Relaxed structures from a DFT study of interstitial H near the interface of amorphous Al2O3 on β-Ga2O3(-201)

They can include metastable forms and reference structures, such as a clean host or a free molecule. Learned potentials proposed many of the starting structures, and made any amorphous part.

A periodic cell (Al48Ga60HO162, charge +1), relaxed in r2SCAN:
271
Lattice="10.5862 0 0 0.3246 10.5813 0 0 0 25.3893" pbc="T T T"
Al 0.458 9.951 0.032
Ga 5.966 8.679 0.14
Ga 3.667 6.665 0.233
Ga 7.811 0.15 0.382
Ga 9.861 2.256 0.362
Ga 1.683 4.238 0.466
O 3.372 4.862 0.823
O 5.444 6.937 0.779
O 7.602 9.086 1.03
O 0.961 2.678 1.089
O 0.404 5.531 1.078
O 4.763 9.969 1.095
O 9.566 0.486 1.159
O 3.891 1.926 1.234
O 6.174 4.039 1.196
O 8.388 6.144 1.159
O 6.656 1.451 1.268
O 2.598 7.712 1.279
O 10.482 8.513 1.304
O 1.837 10.447 1.311
O 8.738 3.397 1.363
Ga 4.323 3.778 2.11
Ga 6.433 5.9 2.053
Ga 2.062 1.609 2.237
Ga 8.682 8.04 2.192
Ga 3.201 9.287 2.176
Ga 1.033 7.204 2.259
Ga 5.05 0.801 2.442
Ga 9.359 4.964 2.48
Ga 7.258 2.912 2.556
Ga 10.829 10.122 2.63
O 4.921 5.323 3.145
O 2.741 3.222 3.152
O 7.109 7.374 3.152
O 3.304 0.395 3.298
O 9.884 6.73 3.258
O 5.494 2.529 3.351
O 7.658 4.652 3.372
O 2.066 6.037 3.422
O 4.284 8.193 3.407
O 1.483 8.845 3.406
O 9.25 9.458 3.449
O 0.616 1.084 3.48
O 10.507 3.927 3.54
O 6.454 10.259 3.501
O 8.335 1.762 3.598
Ga 3.769 6.511 3.978
Ga 5.977 8.544 4.029
Ga 1.64 4.37 4.074
Ga 7.787 0.103 4.169
Ga 10.012 2.27 4.169
Ga 9.748 6.892 5.14
Ga 3.185 0.527 5.168
Ga 5.37 2.652 5.222
Ga 7.557 4.779 5.235
Ga 1.374 8.964 5.256
O 4.892 0.955 5.711
O 7.078 3.08 5.74
O 9.27 5.209 5.718
O 0.85 7.281 5.731
O 3.067 9.432 5.741
O 4.212 3.854 5.938
O 1.483 4.493 5.932
O 6.397 5.975 5.943
O 3.658 6.615 5.872
O 8.597 8.067 5.942
O 5.856 8.716 5.902
O 7.68 0.266 6.001
O 2.05 1.727 5.957
O 9.867 2.398 6.005
O 10.783 10.178 5.975
Ga 0.498 1.14 6.996
Ga 8.101 2.032 7.025
Ga 2.671 3.26 6.98
Ga 10.285 4.15 6.997
Ga 4.845 5.391 6.953
Ga 1.892 6.241 6.963
Ga 7.047 7.497 6.967
Ga 4.092 8.359 6.952
Ga 9.228 9.594 6.994
Ga 6.25 10.487 6.984
O 9.313 0.781 8.007
O 6.538 1.452 8.002
O 0.916 2.906 7.997
O 8.723 3.581 8.01
O 3.1 5.027 7.986
O 0.344 5.667 8.002
O 5.273 7.129 7.977
O 2.52 7.787 7.955
O 7.455 9.233 7.992
O 4.709 9.897 7.979
O 1.541 0.065 8.21
O 3.722 2.192 8.198
O 5.891 4.322 8.202
O 8.084 6.424 8.207
O 10.269 8.524 8.212
Ga 3.236 0.511 8.767
Ga 5.398 2.652 8.795
Ga 7.571 4.767 8.81
Ga 9.773 6.853 8.797
Ga 1.377 8.965 8.777
Ga 5.172 7.252 9.848
Ga 9.197 0.908 9.867
Ga 0.79 3.042 9.86
Ga 2.98 5.15 9.86
Ga 7.348 9.36 9.859
O 0.31 1.353 10.406
O 2.494 3.465 10.402
O 4.674 5.582 10.43
O 6.865 7.679 10.421
O 9.041 9.803 10.413
O 3.121 0.639 10.623
O 8.036 2.113 10.625
O 10.212 4.239 10.623
O 4.002 8.441 10.606
O 1.254 9.09 10.632
O 6.185 10.572 10.602
O 5.293 2.773 10.654
O 7.47 4.892 10.672
O 1.823 6.339 10.652
O 9.664 6.987 10.659
Ga 1.353 0.277 11.629
Ga 6.481 1.526 11.64
Ga 4.641 9.982 11.617
Ga 3.532 2.408 11.664
Ga 8.667 3.655 11.654
Ga 5.698 4.527 11.709
Ga 0.259 5.762 11.679
Ga 7.89 6.627 11.713
Ga 2.455 7.869 11.653
Ga 10.085 8.732 11.665
O 1.987 1.804 12.642
O 10.707 10.282 12.631
O 4.735 1.168 12.709
O 6.93 3.292 12.731
O 4.129 3.953 12.668
O 6.324 6.062 12.707
O 8.529 8.169 12.665
O 2.878 9.607 12.659
O 7.518 0.447 12.833
O 9.713 2.581 12.833
O 1.298 4.676 12.848
O 9.117 5.407 12.773
O 0.685 7.528 12.774
O 5.679 8.909 12.825
O 3.461 6.843 12.939
Ga 9.218 0.9 13.344
Ga 0.822 2.999 13.389
Ga 7.364 9.35 13.402
Ga 2.966 5.149 13.452
Ga 5.158 7.268 13.458
Al 2.797 9.725 14.427
Al 4.673 1.204 14.511
Al 6.887 3.371 14.525
Al 9.142 5.478 14.596
Al 0.566 7.629 14.586
O 4.454 10.146 14.939
O 6.301 1.752 15.002
O 1.298 0.23 15.149
O 8.541 3.857 15.088
O 0.192 5.963 15.113
O 2.171 8.223 15.143
O 9.087 0.979 15.184
O 0.742 2.906 15.22
O 5.668 4.519 15.207
O 7.268 9.482 15.246
O 2.882 5.041 15.262
O 8.019 6.664 15.318
O 5.337 7.365 15.306
O 3.53 2.299 15.352
O 9.995 8.741 15.39
Al 6.434 6.059 15.912
Al 1.863 1.704 16.003
Al 7.314 0.653 16.097
Al 4.067 3.888 16.086
Al 9.65 2.714 16.211
Al 5.568 9.043 16.151
Al 10.503 10.341 16.165
Al 1.362 5.147 16.436
Al 8.466 8.283 16.41
Al 2.353 8.295 16.94
O 5.658 0.113 17.063
O 0.116 1.356 17.125
O 7.987 2.219 17.101
O 10.481 4.164 17.182
O 8.738 10.183 17.219
O 1.516 6.774 17.341
O 6.758 8.068 17.328
O 3.957 9.033 17.252
O 2.652 4.166 17.43
O 6.923 5.237 17.395
O 2.614 1.021 17.542
O 1.043 9.425 17.46
O 5.099 3.495 17.662
O 9.306 7.189 17.711
Al 4.101 0.125 17.904
Al 6.977 3.397 18.082
Al 1.09 0.403 18.276
Al 8.195 5.945 18.361
Al 3.817 4.099 18.712
Al 0.333 7.431 18.662
Al 7.816 0.564 18.779
Al 10.222 4.108 18.911
O 8.466 4.263 18.996
Al 6.641 8.291 19.092
O 6.629 1.919 19.184
O 10.725 5.749 19.542
O 2.129 7.885 19.648
O 4.373 0.429 19.659
O 4.204 5.534 19.671
O 7.454 6.803 19.735
O 4.942 8.341 19.699
O 7.565 9.648 19.685
O 9.164 0.694 19.868
O 0.472 2.88 19.864
O 10.315 8.576 19.925
O 1.188 0.162 19.952
O 3.501 2.935 20.009
Al 3.648 7.164 20.095
Al 5.207 2.031 20.264
Al 1.949 3.072 20.818
Al 1.252 9.09 20.849
Al 9.068 9.623 20.837
Al 4.429 9.701 20.795
Al 10.553 1.268 20.874
O 5.816 3.676 21.026
Al 5.046 5.271 21.341
Al 0.375 5.855 21.276
Al 8.016 6.514 21.381
O 1.684 4.67 21.674
O 9.283 5.265 21.829
O 4.178 6.853 21.784
O 2.938 9.425 21.78
O 8.636 8.054 21.925
O 10.608 10.252 21.913
O 5.346 1.43 21.983
O 1.583 1.832 21.961
O 0.926 7.349 22.006
O 5.581 9.288 22.072
O 9.51 2.224 22.22
O 6.481 6.136 22.179
O 7.825 0.004 22.294
Al 6.172 0.047 22.742
Al 5.512 3.062 22.756
O 4.291 4.406 22.797
Al 5.504 7.638 22.846
Al 9.03 3.765 22.864
Al 9.274 0.653 23.19
Al 2.64 4.76 23.192
H 6.947 4.835 23.275
O 7.207 3.89 23.456
Al 3.113 9.424 23.567
Al 1.738 1.722 23.686
Al 0.991 7.391 23.738
Al 8.632 8.301 23.677
O 6.928 7.953 24.006
O 3.074 0.55 24.108
O 2.056 3.409 24.168
O 2.204 6.151 24.212
O 9.876 7.066 24.24
O 4.279 8.169 24.188
O 1.527 8.976 24.264
O 0.225 1.042 24.354
O 5.357 2.423 24.419
O 9.771 4.19 24.404
O 9.393 9.757 24.394
O 6.227 10.501 24.505
O 8.231 1.748 24.639
Al 4.508 0.965 25.165
Al 6.835 2.85 25.315
Al 9.604 5.693 25.312

A periodic cell (Al48Ga60HO162, charge +1), relaxed in r2SCAN:
271
Lattice="10.5862 0 0 0.3246 10.5813 0 0 0 25.3893" pbc="T T T"
Al 0.496 9.946 0.048
Ga 3.685 6.634 0.248
Ga 5.895 8.768 0.202
Ga 9.892 2.265 0.347
Ga 7.861 0.156 0.461
Ga 1.716 4.217 0.473
O 5.498 6.933 0.714
O 3.401 4.847 0.836
O 7.598 9.078 1.01
O 0.992 2.664 1.099
O 0.433 5.514 1.076
O 8.401 6.146 1.116
O 4.737 9.98 1.131
O 9.61 0.478 1.19
O 6.211 4.026 1.168
O 6.652 1.431 1.267
O 3.893 1.924 1.253
O 2.63 7.699 1.289
O 10.502 8.495 1.314
O 1.857 10.434 1.33
O 8.807 3.395 1.394
Ga 4.351 3.76 2.114
Ga 6.465 5.877 2.05
Ga 8.7 8.03 2.181
Ga 3.194 9.281 2.218
Ga 2.08 1.606 2.258
Ga 1.051 7.187 2.257
Ga 5.065 0.814 2.456
Ga 7.278 2.901 2.495
Ga 9.387 4.948 2.482
Ga 10.847 10.117 2.65
O 4.941 5.328 3.123
O 7.121 7.372 3.13
O 2.766 3.219 3.17
O 3.319 0.394 3.318
O 5.514 2.538 3.349
O 9.893 6.715 3.251
O 7.67 4.654 3.354
O 2.084 6.03 3.426
O 4.308 8.181 3.405
O 1.501 8.834 3.417
O 9.254 9.452 3.443
O 0.633 1.079 3.501
O 6.468 10.252 3.498
O 8.339 1.764 3.59
O 10.53 3.925 3.559
Ga 3.788 6.502 3.981
Ga 5.998 8.537 4.034
Ga 1.662 4.364 4.087
Ga 7.799 0.106 4.17
Ga 10.017 2.268 4.167
Ga 9.759 6.888 5.138
Ga 3.2 0.531 5.185
Ga 5.387 2.657 5.22
Ga 7.568 4.777 5.22
Ga 1.39 8.96 5.271
O 4.912 0.958 5.711
O 7.093 3.084 5.741
O 9.279 5.206 5.716
O 0.861 7.276 5.73
O 3.084 9.429 5.743
O 4.226 3.855 5.939
O 1.498 4.494 5.942
O 6.411 5.974 5.936
O 3.673 6.612 5.872
O 8.61 8.066 5.939
O 5.872 8.715 5.902
O 7.695 0.266 6.002
O 2.064 1.729 5.969
O 9.878 2.397 6.006
O 10.796 10.177 5.977
Ga 0.509 1.143 7.001
Ga 8.115 2.035 7.026
Ga 2.685 3.262 6.99
Ga 10.296 4.151 6.999
Ga 4.86 5.39 6.955
Ga 1.903 6.239 6.968
Ga 7.062 7.495 6.967
Ga 4.107 8.358 6.956
Ga 9.24 9.595 6.996
Ga 6.265 10.49 6.987
O 9.326 0.782 8.009
O 6.553 1.455 8.004
O 0.926 2.908 8.001
O 8.737 3.582 8.014
O 3.114 5.029 7.99
O 0.354 5.668 8.005
O 5.287 7.129 7.978
O 2.531 7.788 7.953
O 7.469 9.234 7.993
O 4.722 9.9 7.978
O 1.555 0.065 8.211
O 3.737 2.192 8.202
O 5.905 4.323 8.203
O 8.096 6.425 8.207
O 10.282 8.524 8.212
Ga 3.248 0.512 8.771
Ga 5.412 2.653 8.799
Ga 7.583 4.769 8.813
Ga 9.785 6.855 8.801
Ga 1.389 8.966 8.782
Ga 9.205 0.914 9.87
Ga 0.797 3.049 9.865
Ga 2.989 5.156 9.865
Ga 5.181 7.257 9.851
Ga 7.357 9.367 9.861
O 0.319 1.358 10.407
O 2.503 3.47 10.403
O 4.684 5.587 10.431
O 6.874 7.685 10.421
O 9.051 9.808 10.413
O 3.129 0.644 10.626
O 8.044 2.12 10.626
O 10.22 4.247 10.626
O 4.01 8.448 10.607
O 1.262 9.096 10.635
O 6.192 10.579 10.602
O 5.302 2.778 10.656
O 7.478 4.899 10.674
O 1.832 6.347 10.654
O 9.673 6.994 10.662
Ga 1.361 0.284 11.633
Ga 6.49 1.532 11.643
Ga 4.649 9.989 11.621
Ga 3.539 2.415 11.667
Ga 8.675 3.661 11.658
Ga 5.706 4.534 11.712
Ga 0.266 5.769 11.684
Ga 7.898 6.634 11.715
Ga 2.463 7.877 11.658
Ga 10.092 8.739 11.669
O 1.993 1.813 12.643
O 10.714 10.289 12.633
O 4.741 1.173 12.71
O 6.938 3.299 12.733
O 4.135 3.961 12.668
O 6.331 6.071 12.708
O 8.535 8.177 12.668
O 2.884 9.615 12.665
O 7.527 0.452 12.834
O 9.721 2.586 12.834
O 1.305 4.684 12.85
O 9.124 5.416 12.773
O 0.692 7.537 12.779
O 5.687 8.917 12.828
O 3.468 6.851 12.942
Ga 9.225 0.907 13.349
Ga 0.829 3.007 13.394
Ga 7.372 9.357 13.41
Ga 2.973 5.157 13.455
Ga 5.165 7.277 13.462
Al 2.798 9.737 14.434
Al 4.676 1.21 14.513
Al 6.892 3.379 14.529
Al 9.145 5.491 14.597
Al 0.569 7.642 14.592
O 4.457 10.153 14.944
O 6.304 1.759 15
O 8.547 3.87 15.082
O 0.195 5.974 15.115
O 1.303 0.248 15.152
O 9.091 0.986 15.188
O 0.745 2.924 15.225
O 5.671 4.527 15.204
O 2.172 8.237 15.152
O 2.888 5.054 15.265
O 8.021 6.675 15.318
O 5.34 7.375 15.309
O 7.272 9.491 15.252
O 3.532 2.307 15.35
O 9.996 8.755 15.396
Al 6.437 6.067 15.911
Al 1.865 1.721 16.01
Al 7.317 0.669 16.105
Al 4.07 3.896 16.084
Al 9.648 2.731 16.215
Al 5.57 9.053 16.158
Al 10.508 10.355 16.17
Al 1.361 5.154 16.438
Al 8.467 8.293 16.415
Al 2.348 8.309 16.953
O 5.658 0.126 17.065
O 0.116 1.374 17.13
O 7.983 2.241 17.086
O 10.477 4.179 17.188
O 8.733 10.198 17.233
O 1.517 6.78 17.349
O 6.756 8.079 17.333
O 3.957 9.045 17.264
O 2.642 4.157 17.422
O 6.927 5.244 17.391
O 1.044 9.45 17.459
O 2.615 1.038 17.55
O 5.095 3.502 17.658
O 9.311 7.194 17.708
Al 4.103 0.143 17.907
Al 6.976 3.404 18.084
Al 1.089 0.423 18.283
Al 8.205 5.944 18.355
Al 3.806 4.097 18.706
Al 0.328 7.428 18.678
Al 7.799 0.555 18.796
Al 10.217 4.111 18.918
O 8.463 4.261 18.992
Al 6.635 8.278 19.098
O 6.625 1.921 19.175
O 4.183 5.547 19.642
O 10.71 5.751 19.563
O 2.103 7.918 19.626
O 4.377 0.441 19.665
O 7.468 6.802 19.721
O 4.933 8.326 19.721
O 7.544 9.643 19.704
O 9.132 0.69 19.902
O 0.459 2.88 19.872
O 10.301 8.584 19.929
O 1.165 0.177 19.96
O 3.495 2.945 20.015
Al 3.603 7.163 20.064
Al 5.218 2.063 20.275
Al 1.939 3.073 20.825
Al 1.236 9.109 20.845
Al 9.059 9.616 20.842
Al 4.431 9.71 20.786
Al 10.526 1.281 20.898
O 5.833 3.715 20.986
Al 5.014 5.272 21.319
Al 0.329 5.831 21.308
Al 7.967 6.49 21.386
O 1.665 4.664 21.687
O 4.028 6.832 21.77
O 2.945 9.438 21.779
O 9.232 5.252 21.851
O 8.629 8.028 21.92
O 10.602 10.239 21.928
O 5.402 1.468 21.978
O 1.575 1.831 21.966
O 0.913 7.335 22.011
O 6.373 6.262 22.088
O 5.592 9.285 22.074
O 9.49 2.208 22.244
O 8.151 10.512 22.366
Al 6.161 0.074 22.746
Al 5.356 7.627 22.735
Al 5.628 3.133 22.77
O 4.305 4.405 22.778
Al 8.903 3.741 22.9
Al 9.278 0.651 23.225
Al 2.663 4.757 23.177
O 7.208 3.724 23.515
Al 8.772 8.31 23.636
Al 3.118 9.446 23.565
Al 1.744 1.735 23.686
Al 1.044 7.373 23.738
O 3.065 0.554 24.118
O 7.03 7.796 24.076
O 2.075 3.416 24.171
O 2.261 6.15 24.22
O 9.926 7.033 24.238
O 4.32 8.191 24.169
O 1.56 8.96 24.276
O 0.251 1.036 24.37
O 5.313 2.389 24.41
O 9.782 4.137 24.408
O 9.46 9.728 24.421
O 6.168 10.427 24.493
H 7.007 6.958 24.571
O 8.264 1.655 24.685
Al 4.495 0.983 25.166
Al 6.846 2.883 25.168
Al 9.639 5.646 25.301

A periodic cell (Al48Ga60HO162, charge +1), relaxed in r2SCAN:
271
Lattice="10.5862 0 0 0.3246 10.5813 0 0 0 25.3893" pbc="T T T"
Al 0.472 9.948 0.031
Ga 3.574 6.671 0.126
Ga 5.965 8.851 0.072
Ga 9.889 2.284 0.328
Ga 7.886 0.168 0.46
Ga 1.702 4.226 0.454
O 5.538 6.818 0.672
O 3.393 4.879 0.788
O 7.602 9.094 1.015
O 0.994 2.668 1.085
O 0.409 5.514 1.073
O 4.76 9.949 1.109
O 9.622 0.484 1.186
O 3.889 1.921 1.238
O 6.226 4.024 1.176
O 8.386 6.131 1.167
O 6.661 1.432 1.264
O 2.64 7.692 1.293
O 10.499 8.491 1.309
O 1.861 10.428 1.316
O 8.829 3.392 1.426
Ga 4.352 3.773 2.078
Ga 2.084 1.605 2.24
Ga 6.546 5.801 2.187
Ga 8.701 8.029 2.175
Ga 3.213 9.285 2.192
Ga 1.05 7.191 2.263
Ga 5.079 0.803 2.427
Ga 7.295 2.872 2.493
Ga 9.429 4.937 2.488
Ga 10.858 10.113 2.639
O 2.778 3.228 3.141
O 4.94 5.325 3.12
O 7.122 7.376 3.142
O 3.332 0.39 3.298
O 5.52 2.534 3.334
O 9.903 6.713 3.258
O 7.69 4.637 3.383
O 2.09 6.026 3.418
O 4.323 8.17 3.376
O 1.508 8.829 3.409
O 9.263 9.447 3.437
O 0.65 1.073 3.493
O 6.475 10.254 3.496
O 8.354 1.751 3.597
O 10.552 3.915 3.574
Ga 3.787 6.507 3.976
Ga 5.995 8.548 4.033
Ga 1.684 4.357 4.089
Ga 7.808 0.094 4.173
Ga 10.033 2.256 4.17
Ga 9.766 6.887 5.143
Ga 3.205 0.529 5.168
Ga 5.388 2.652 5.204
Ga 7.584 4.761 5.258
Ga 1.393 8.959 5.264
O 4.914 0.956 5.705
O 7.095 3.068 5.742
O 9.295 5.202 5.722
O 0.87 7.274 5.727
O 3.092 9.425 5.726
O 4.232 3.852 5.929
O 1.51 4.492 5.941
O 6.417 5.97 5.933
O 3.679 6.613 5.864
O 8.612 8.063 5.937
O 5.872 8.713 5.9
O 7.698 0.259 6.002
O 2.07 1.727 5.957
O 9.884 2.392 6.006
O 10.799 10.175 5.971
Ga 0.515 1.139 6.997
Ga 8.119 2.026 7.029
Ga 2.693 3.258 6.985
Ga 10.306 4.144 7.003
Ga 4.863 5.388 6.952
Ga 1.909 6.237 6.967
Ga 7.063 7.495 6.969
Ga 4.109 8.359 6.952
Ga 9.243 9.591 6.997
Ga 6.266 10.489 6.985
O 2.534 7.789 7.947
O 9.329 0.777 8.007
O 6.556 1.449 8.005
O 0.932 2.904 7.998
O 8.738 3.58 8.008
O 3.12 5.029 7.986
O 0.361 5.666 8.005
O 5.289 7.128 7.973
O 7.468 9.23 7.99
O 4.723 9.899 7.974
O 1.56 0.061 8.202
O 3.741 2.19 8.196
O 5.91 4.319 8.196
O 8.101 6.42 8.201
O 10.287 8.519 8.207
Ga 3.25 0.511 8.769
Ga 5.415 2.651 8.797
Ga 7.586 4.766 8.814
Ga 9.788 6.851 8.8
Ga 1.392 8.965 8.78
Ga 5.177 7.26 9.848
Ga 9.201 0.915 9.87
Ga 0.795 3.05 9.863
Ga 2.986 5.159 9.862
Ga 7.352 9.369 9.86
O 0.317 1.359 10.4
O 2.501 3.471 10.396
O 4.682 5.589 10.424
O 6.871 7.685 10.414
O 9.047 9.809 10.407
O 5.862 0.001 10.597
O 3.124 0.647 10.622
O 8.039 2.123 10.62
O 10.215 4.249 10.619
O 1.827 6.35 10.647
O 4.005 8.451 10.601
O 1.258 9.098 10.63
O 5.298 2.781 10.652
O 7.474 4.901 10.672
O 9.669 6.997 10.658
Ga 1.356 0.287 11.63
Ga 6.484 1.535 11.641
Ga 4.644 9.992 11.619
Ga 3.535 2.418 11.663
Ga 8.669 3.665 11.656
Ga 5.7 4.537 11.71
Ga 0.261 5.773 11.681
Ga 7.891 6.638 11.713
Ga 2.457 7.88 11.655
Ga 10.086 8.742 11.666
O 1.987 1.817 12.637
O 10.707 10.294 12.627
O 4.734 1.177 12.706
O 6.931 3.302 12.729
O 4.128 3.965 12.663
O 6.323 6.075 12.704
O 8.528 8.182 12.663
O 2.878 9.618 12.66
O 7.521 0.454 12.828
O 9.716 2.588 12.826
O 1.3 4.686 12.842
O 9.118 5.419 12.768
O 0.685 7.541 12.775
O 5.682 8.92 12.822
O 3.462 6.853 12.935
Ga 9.218 0.91 13.347
Ga 0.823 3.011 13.389
Ga 7.365 9.361 13.409
Ga 2.966 5.16 13.452
Ga 5.157 7.282 13.459
Al 2.788 9.742 14.43
Al 4.664 1.217 14.51
Al 6.881 3.385 14.526
Al 9.133 5.498 14.594
Al 0.557 7.649 14.589
O 4.447 10.159 14.937
O 6.292 1.765 14.994
O 1.291 0.254 15.144
O 8.536 3.877 15.074
O 0.184 5.981 15.108
O 2.16 8.243 15.148
O 9.078 0.994 15.183
O 0.734 2.928 15.218
O 5.659 4.534 15.199
O 7.259 9.499 15.25
O 3.521 2.316 15.349
O 2.876 5.06 15.261
O 8.006 6.684 15.308
O 5.327 7.382 15.306
O 9.981 8.764 15.389
Al 6.424 6.075 15.906
Al 1.853 1.726 16.003
Al 7.302 0.679 16.105
Al 4.057 3.905 16.086
Al 9.634 2.737 16.207
Al 5.555 9.062 16.157
Al 10.492 10.362 16.167
Al 1.349 5.165 16.435
Al 8.451 8.303 16.412
Al 2.335 8.317 16.949
O 5.642 0.137 17.062
O 0.1 1.381 17.122
O 7.965 2.254 17.078
O 10.463 4.185 17.176
O 8.717 10.207 17.231
O 1.5 6.792 17.342
O 6.74 8.09 17.331
O 3.942 9.057 17.257
O 2.631 4.177 17.424
O 6.914 5.257 17.386
O 2.599 1.046 17.545
O 1.029 9.457 17.453
O 5.081 3.524 17.66
O 9.297 7.203 17.696
Al 4.088 0.153 17.908
Al 6.961 3.416 18.081
Al 1.072 0.431 18.275
Al 8.191 5.956 18.352
Al 3.795 4.128 18.71
Al 0.31 7.438 18.669
Al 7.777 0.56 18.799
Al 10.198 4.115 18.904
O 8.446 4.27 18.985
Al 6.615 8.288 19.098
O 6.606 1.934 19.173
O 10.69 5.756 19.544
O 2.086 7.922 19.628
O 4.351 0.459 19.666
O 4.16 5.573 19.658
O 7.464 6.819 19.717
O 4.912 8.353 19.714
O 7.521 9.652 19.705
O 9.115 0.698 19.895
O 0.439 2.883 19.856
O 10.274 8.59 19.921
O 1.144 0.182 19.95
O 3.478 2.959 20.001
Al 3.592 7.189 20.093
Al 5.195 2.086 20.271
Al 1.921 3.074 20.801
Al 1.208 9.115 20.836
Al 4.386 9.726 20.783
Al 10.505 1.286 20.888
Al 9.033 9.618 20.851
O 5.803 3.743 20.981
Al 5.013 5.316 21.328
Al 0.313 5.828 21.285
Al 7.974 6.504 21.383
O 1.65 4.665 21.661
O 9.23 5.25 21.842
O 4.07 6.885 21.791
O 2.895 9.44 21.771
O 1.56 1.835 21.946
O 8.607 8.045 21.937
O 10.582 10.247 21.92
O 5.373 1.507 21.979
O 0.876 7.333 21.991
O 6.394 6.256 22.081
O 5.514 9.337 22.092
O 9.482 2.216 22.243
O 8.124 10.553 22.335
Al 6.137 0.103 22.718
Al 5.603 3.169 22.762
O 4.285 4.449 22.784
Al 5.456 7.659 22.785
Al 8.888 3.748 22.893
Al 9.254 0.647 23.209
Al 2.628 4.758 23.154
O 7.193 3.727 23.508
Al 3.085 9.424 23.55
Al 1.718 1.73 23.664
Al 0.937 7.388 23.715
Al 8.603 8.302 23.681
O 6.877 7.939 24.028
O 3.034 0.544 24.102
O 2.053 3.413 24.152
O 2.164 6.148 24.191
O 9.838 7.043 24.247
O 4.255 8.147 24.21
O 1.52 8.949 24.267
O 0.23 1.032 24.358
O 5.266 2.458 24.414
O 9.755 4.136 24.419
O 9.407 9.731 24.414
O 6.142 10.534 24.471
O 8.257 1.677 24.69
Al 4.459 1.028 25.125
Al 6.827 2.882 25.151
Al 9.589 5.652 25.305
H 6.08 6.511 25.31
